Relaxed point defects in SnOSr3 (R-3m)

Each is one defect in a periodic cell, named by the atoms that it adds and removes. Nearby atoms may have rearranged, and its site needn't be the most stable one. Unless it was free, the lattice is the bulk crystal's, which may come from another functional.

One Sr vacancy (O33Sn33Sr98, charge -2), relaxed in r2SCAN+rVV10:
164
Lattice="10.884 10.4732 -8.9796 14.512 -4.1893 8.9796 0 -4.1893 -17.9592" pbc="T T T"
Sr 12.745 5.253 -23.946
O 14.513 4.193 -22.442
Sn 10.882 6.268 -20.978
Sr 9.018 3.161 -20.923
Sr 12.759 3.167 -20.937
Sr 16.28 3.175 -20.923
O 14.513 4.196 -19.356
Sr 5.42 -1.049 -17.955
Sr 9.045 -1.046 -17.98
Sn 18.135 2.084 -17.96
Sr 12.678 5.254 -17.979
Sr 12.686 -1.034 -17.927
Sr 7.232 2.097 -17.944
Sn 10.883 2.094 -17.947
Sr 14.515 2.105 -17.932
Sr 21.78 2.125 -17.91
Sr 9.056 5.231 -17.945
Sr 16.298 5.258 -17.923
O 7.243 0 -16.551
O 10.881 6.292 -16.558
O 14.516 0.003 -16.525
O 21.776 -0.015 -16.542
Sr 5.39 -5.266 -14.98
Sr 7.25 -2.033 -14.99
Sr 14.525 -2.039 -14.957
Sr 5.448 1 -14.966
Sr 8.997 1.024 -14.985
Sr 20.012 0.979 -14.964
Sr 23.539 1.02 -14.961
Sr 18.174 4.245 -14.97
Sr 10.898 4.253 -14.981
Sr 12.665 7.303 -14.998
Sn 3.647 -2.105 -14.937
Sn 10.88 -2.087 -14.926
Sn 18.147 -2.111 -14.929
Sr 12.758 1.014 -14.943
Sr 16.287 0.991 -14.941
Sn 21.692 4.066 -14.917
Sn 7.259 4.194 -14.928
Sn 14.523 4.191 -14.922
O 7.246 0.002 -13.473
O 21.78 -0.026 -13.457
O 10.896 6.285 -13.474
O 14.522 -0.011 -13.44
Sr 3.636 -4.252 -11.958
Sr 18.18 -4.268 -11.991
Sn 7.257 -4.2 -12.004
Sn 14.52 -4.19 -12.025
Sr 1.786 -1.029 -11.951
Sr 5.507 -1.031 -11.954
Sr 9.02 -1.013 -11.969
Sr 20.006 -1.019 -11.956
Sr 7.261 2.03 -11.959
Sr 21.789 2.038 -11.957
Sn 10.892 2.109 -12.011
Sn 18.135 2.078 -11.979
Sr 9.136 5.264 -11.961
Sr 12.655 5.271 -11.951
Sr 16.394 5.274 -11.967
Sr 10.888 8.323 -11.971
Sr 10.907 -4.243 -11.926
Sr 16.238 -1.074 -11.859
Sr 12.756 -1.033 -11.925
Sr 14.545 2.022 -11.945
Sr 19.905 5.237 -11.909
O 7.253 0.004 -10.391
O 21.766 -0.005 -10.38
O 10.886 6.288 -10.387
O 18.138 6.279 -10.372
O 10.885 -6.261 -10.346
O 14.492 -0.006 -10.347
Sr 16.282 -5.211 -9.088
Sn 10.816 -2.05 -9.084
Sr 9.001 -5.258 -9.024
Sn 3.636 -2.096 -8.972
Sn 18.142 -2.09 -8.982
Sr 5.43 1.041 -9.007
Sr 9.085 1.019 -8.955
Sr 12.682 1.12 -9.024
Sr 19.939 1.054 -8.986
Sn 7.269 4.187 -8.975
Sn 14.515 4.21 -8.987
Sr 18.112 4.187 -8.964
Sn 21.759 4.186 -8.966
Sr 9.069 7.352 -8.987
Sr 12.691 7.352 -8.974
Sr 16.319 7.356 -8.998
Sn 10.885 10.467 -8.983
Sr 7.297 -2.086 -8.947
Sr 16.307 1.024 -8.929
Sr 10.865 4.212 -8.949
Sr 12.568 -5.079 -8.753
Sr 14.316 -2.058 -8.756
O 14.622 -4.252 -7.681
O 7.282 -4.199 -7.562
O 3.63 2.091 -7.59
O 10.908 2.081 -7.565
O 18.145 2.102 -7.557
O 14.507 8.388 -7.567
Sr 14.447 -6.1 -6.044
Sr 9.263 -3.271 -5.987
Sr 16.136 -3.177 -6.043
Sr 5.599 -3.147 -5.981
Sr 11.094 -0.099 -5.99
Sn 7.299 -0.023 -5.953
Sr 3.63 0.051 -6.045
Sr 18.141 0.057 -5.988
Sr 9.164 3.015 -5.986
Sr 5.415 3.09 -6.015
Sr 12.668 3.087 -5.99
Sr 16.4 3.135 -5.975
Sr 19.913 3.113 -5.997
Sr 23.652 3.116 -6.007
Sr 7.294 6.32 -5.996
Sr 14.506 6.362 -5.998
Sr 21.818 6.352 -5.973
Sn 14.579 0.128 -5.939
Sn 10.889 6.277 -5.945
Sn 18.146 6.291 -5.935
O 7.322 -4.206 -4.479
O 3.656 2.075 -4.516
O 10.934 2.051 -4.481
O 18.161 2.102 -4.475
O 14.671 -4.283 -4.438
Sr 12.729 -5.095 -3.176
Sr 14.392 -2.193 -3.188
Sr 7.328 -2.174 -2.986
Sn 3.649 -2.101 -3.033
Sn 18.154 -2.081 -3.023
Sr 1.905 1.047 -3.012
Sr 9.172 1.031 -2.995
Sr 5.416 1.05 -2.985
Sr 16.387 1.052 -2.975
Sr 19.911 1.08 -2.976
Sr 10.892 4.114 -2.981
Sr 18.142 4.124 -2.964
Sn 7.274 4.17 -3.027
Sn 14.52 4.205 -2.997
Sn 21.784 4.192 -3.015
Sr 20.042 7.339 -2.97
Sn 10.844 -2.071 -2.912
Sr 12.673 1.093 -2.926
O 14.479 -4.167 -1.435
O 3.656 2.078 -1.447
O 10.887 2.104 -1.393
O 18.15 2.098 -1.398
Sr 14.456 -6.263 -0.054
Sr 12.677 -3.123 -0.053
Sr 16.286 -3.087 -0.07
Sr 9.057 -3.142 0.048
Sr 3.618 0.023 0.012
Sn 7.253 0.001 0.02
Sr 10.867 0.006 0.032
Sn 14.516 0.016 0.013
Sr 18.15 0.01 0.008
Sr 16.318 3.142 0.002
Sr 19.962 3.152 0.009
O 10.884 -2.092 1.443
Sn 14.519 -4.186 3.018
Sr 9.134 -1.076 3.016
Sr 12.659 -1.086 2.992
Sr 16.389 -1.091 2.965
O 10.904 -2.093 4.521
Sr 12.681 -3.046 6.098
